Relaxed structures: P63/mmc Ru(10-10) on I41/a BaWO4(001)

8 cells of Ru(10-10) on 3 of BaWO4(001), with [1-210] along [100]; the film is strained by +3.9% and −1.4% in the plane and −0.7% along its normal. The learned potential PET-MAD placed the film on the substrate, for up to three pairs of terminations. DFT then relaxed up to 6 Å on each side of the interface, with the rest of the substrate held and the rest of the film rigid, and the same atoms of each slab alone.

The interface (Ba18O72Ru80W18), relaxed in r2SCAN+rVV10:
188
Lattice="5.609 0 0 0 16.8271 0 0 0 43.2" pbc="T T F"
O 4.385 2.014 6.955
O 1.208 3.602 6.955
O 4.385 7.623 6.955
O 1.208 9.211 6.955
O 4.385 13.232 6.955
O 1.208 14.82 6.955
Ba 2.805 -0.002 7.875
Ba 2.805 5.607 7.875
Ba 2.805 11.217 7.875
W 5.605 2.802 7.96
W 5.605 8.411 7.96
W 5.605 14.021 7.96
O 0.81 1.493 8.895
O 4.795 4.106 8.906
O 0.81 7.102 8.895
O 4.795 9.715 8.906
O 0.81 12.711 8.895
O 4.795 15.324 8.906
O 3.533 1.507 10.031
O 2.076 4.098 10.03
O 3.533 7.116 10.031
O 2.076 9.707 10.03
O 3.533 12.725 10.031
O 2.076 15.316 10.03
Ba 0.001 0 11.017
W 2.805 2.803 11.019
Ba 0.001 5.609 11.017
W 2.805 8.412 11.019
Ba 0.001 11.218 11.017
W 2.805 14.021 11.019
O 1.509 2.088 12.017
O 4.1 3.521 12.017
O 1.509 7.697 12.017
O 4.1 9.13 12.017
O 1.509 13.306 12.017
O 4.1 14.739 12.017
O 4.1 0.717 13.157
O 1.509 4.892 13.157
O 4.1 6.326 13.157
O 1.509 10.501 13.157
O 4.1 11.935 13.157
O 1.509 16.11 13.157
W 2.804 0 14.157
Ba 0 2.804 14.157
W 2.804 5.609 14.157
Ba 0 8.414 14.157
W 2.804 11.218 14.157
Ba 0 14.023 14.157
O 2.088 1.295 15.157
O 3.521 4.314 15.157
O 2.088 6.904 15.157
O 3.521 9.923 15.157
O 2.088 12.514 15.157
O 3.521 15.532 15.157
O 4.892 1.295 16.297
O 0.717 4.314 16.297
O 4.892 6.904 16.297
O 0.717 9.923 16.297
O 4.892 12.514 16.297
O 0.717 15.532 16.297
W 0 0 17.297
Ba 2.804 2.804 17.297
W 0 5.609 17.297
Ba 2.804 8.414 17.297
W 0 11.218 17.297
Ba 2.804 14.023 17.297
O 1.295 0.717 18.297
O 4.314 4.892 18.297
O 1.295 6.326 18.297
O 4.314 10.501 18.297
O 1.295 11.935 18.297
O 4.314 16.11 18.297
O 4.314 2.088 19.437
O 1.295 3.521 19.437
O 4.314 7.697 19.437
O 1.295 9.13 19.437
O 4.314 13.306 19.437
O 1.295 14.739 19.437
Ba 2.803 0.003 20.434
W 0.003 2.795 20.414
W 5.608 8.416 20.439
W 5.603 14.037 20.414
Ba 2.814 5.655 20.522
Ba 2.79 11.177 20.526
O 0.702 1.507 21.418
O 4.923 4.103 21.405
O 0.682 7.093 21.418
O 4.922 9.739 21.416
O 0.68 12.73 21.407
O 4.902 15.327 21.416
O 3.4 1.448 22.629
O 2.193 15.383 22.617
O 2.394 4.222 22.885
O 3.198 12.616 22.899
O 3.669 7.277 23.04
O 1.933 9.567 23.022
Ba 5.607 0.006 23.567
Ba 5.535 5.431 23.579
Ba 0.068 11.409 23.58
W 2.85 2.718 23.742
W 2.739 14.125 23.744
W 2.796 8.426 24.084
O 1.25 2.102 24.372
O 4.332 14.756 24.374
O 4.429 3.11 24.575
O 1.43 7.268 24.628
O 4.153 9.594 24.633
O 1.155 13.751 24.576
Ru 1.394 2.141 26.403
Ru 4.222 2.155 26.378
Ru 1.414 6.363 26.432
Ru 4.163 10.511 26.431
Ru 1.357 14.715 26.378
Ru 4.183 14.735 26.404
Ru 4.169 6.32 26.518
Ru 1.408 10.554 26.52
Ru 2.787 0.023 27.131
Ru 5.594 0.023 27.145
Ru 0.034 4.264 27.177
Ru 2.755 4.271 27.172
Ru 2.788 8.437 27.164
Ru 5.593 8.437 27.193
Ru 2.825 12.602 27.173
Ru 5.543 12.61 27.177
Ru 2.817 2.12 28.639
Ru 2.76 14.754 28.64
Ru 5.588 2.122 28.653
Ru 2.796 6.334 28.715
Ru 5.596 6.327 28.703
Ru 2.782 10.539 28.716
Ru 5.589 10.547 28.704
Ru 5.599 14.752 28.653
Ru 1.392 0.031 29.404
Ru 4.185 0.016 29.403
Ru 1.387 4.204 29.425
Ru 4.197 4.212 29.421
Ru 1.365 8.435 29.431
Ru 4.211 8.438 29.431
Ru 1.38 12.662 29.422
Ru 4.19 12.67 29.425
Ru 1.388 2.125 31
Ru 4.193 2.125 31.003
Ru 1.388 6.332 31.01
Ru 4.191 6.336 31.014
Ru 1.387 10.538 31.014
Ru 4.189 10.542 31.01
Ru 1.385 14.749 31.003
Ru 4.189 14.749 31
Ru 2.789 0.024 31.751
Ru 5.593 0.024 31.751
Ru 2.789 4.231 31.751
Ru 5.593 4.231 31.751
Ru 2.789 8.437 31.751
Ru 5.593 8.437 31.751
Ru 2.789 12.644 31.751
Ru 5.593 12.644 31.751
Ru 2.788 2.126 33.34
Ru 5.593 2.126 33.34
Ru 2.788 6.333 33.34
Ru 5.593 6.333 33.34
Ru 2.788 10.54 33.34
Ru 5.593 10.54 33.34
Ru 2.788 14.746 33.34
Ru 5.593 14.746 33.34
Ru 1.386 0.023 34.088
Ru 4.19 0.023 34.088
Ru 1.386 4.229 34.088
Ru 4.19 4.229 34.088
Ru 1.386 8.436 34.088
Ru 4.19 8.436 34.088
Ru 1.386 12.643 34.088
Ru 4.19 12.643 34.088
Ru 1.39 2.125 35.623
Ru 4.194 2.125 35.623
Ru 1.39 6.331 35.623
Ru 4.194 6.331 35.623
Ru 1.39 10.538 35.623
Ru 4.194 10.538 35.623
Ru 1.39 14.745 35.623
Ru 4.194 14.745 35.623
Ru 2.79 0.021 36.261
Ru 5.594 0.021 36.261
Ru 2.79 4.227 36.261
Ru 5.594 4.227 36.261
Ru 2.79 8.434 36.261
Ru 5.594 8.434 36.261
Ru 2.79 12.641 36.261
Ru 5.594 12.641 36.261

The strained slab of P63/mmc Ru(10-10) alone (Ru80), relaxed in r2SCAN+rVV10:
80
Lattice="5.609 0 0 0 16.8271 0 0 0 23.04" pbc="T T F"
Ru 1.385 2.142 6.62
Ru 4.189 2.142 6.62
Ru 1.385 6.349 6.62
Ru 4.189 6.349 6.62
Ru 1.385 10.556 6.62
Ru 4.189 10.556 6.62
Ru 1.385 14.763 6.62
Ru 4.189 14.763 6.62
Ru 2.788 0.039 7.276
Ru 5.592 0.039 7.276
Ru 2.788 4.246 7.276
Ru 5.592 4.246 7.276
Ru 2.788 8.453 7.276
Ru 5.592 8.453 7.276
Ru 2.788 12.659 7.276
Ru 5.592 12.659 7.276
Ru 2.787 2.143 8.809
Ru 5.591 2.143 8.809
Ru 2.787 6.349 8.809
Ru 5.591 6.349 8.809
Ru 2.787 10.556 8.809
Ru 5.591 10.556 8.809
Ru 2.787 14.763 8.809
Ru 5.591 14.763 8.809
Ru 1.385 0.039 9.554
Ru 4.189 0.039 9.554
Ru 1.385 4.246 9.554
Ru 4.189 4.246 9.554
Ru 1.385 8.453 9.554
Ru 4.189 8.453 9.554
Ru 1.385 12.659 9.554
Ru 4.189 12.659 9.554
Ru 1.385 2.143 11.147
Ru 4.19 2.143 11.147
Ru 1.385 6.349 11.147
Ru 4.19 6.349 11.147
Ru 1.385 10.556 11.147
Ru 4.19 10.556 11.147
Ru 1.385 14.763 11.147
Ru 4.19 14.763 11.147
Ru 2.788 0.04 11.883
Ru 5.592 0.04 11.883
Ru 2.788 4.246 11.883
Ru 5.592 4.246 11.883
Ru 2.788 8.453 11.883
Ru 5.592 8.453 11.883
Ru 2.788 12.66 11.883
Ru 5.592 12.66 11.883
Ru 2.787 2.142 13.473
Ru 5.592 2.142 13.473
Ru 2.787 6.349 13.473
Ru 5.592 6.349 13.473
Ru 2.787 10.556 13.473
Ru 5.592 10.556 13.473
Ru 2.787 14.762 13.473
Ru 5.592 14.762 13.473
Ru 1.385 0.039 14.221
Ru 4.189 0.039 14.221
Ru 1.385 4.245 14.221
Ru 4.189 4.245 14.221
Ru 1.385 8.452 14.221
Ru 4.189 8.452 14.221
Ru 1.385 12.659 14.221
Ru 4.189 12.659 14.221
Ru 1.389 2.14 15.755
Ru 4.193 2.14 15.755
Ru 1.389 6.347 15.755
Ru 4.193 6.347 15.755
Ru 1.389 10.554 15.755
Ru 4.193 10.554 15.755
Ru 1.389 14.761 15.755
Ru 4.193 14.761 15.755
Ru 2.789 0.036 16.394
Ru 5.593 0.036 16.394
Ru 2.789 4.243 16.394
Ru 5.593 4.243 16.394
Ru 2.789 8.45 16.394
Ru 5.593 8.45 16.394
Ru 2.789 12.657 16.394
Ru 5.593 12.657 16.394
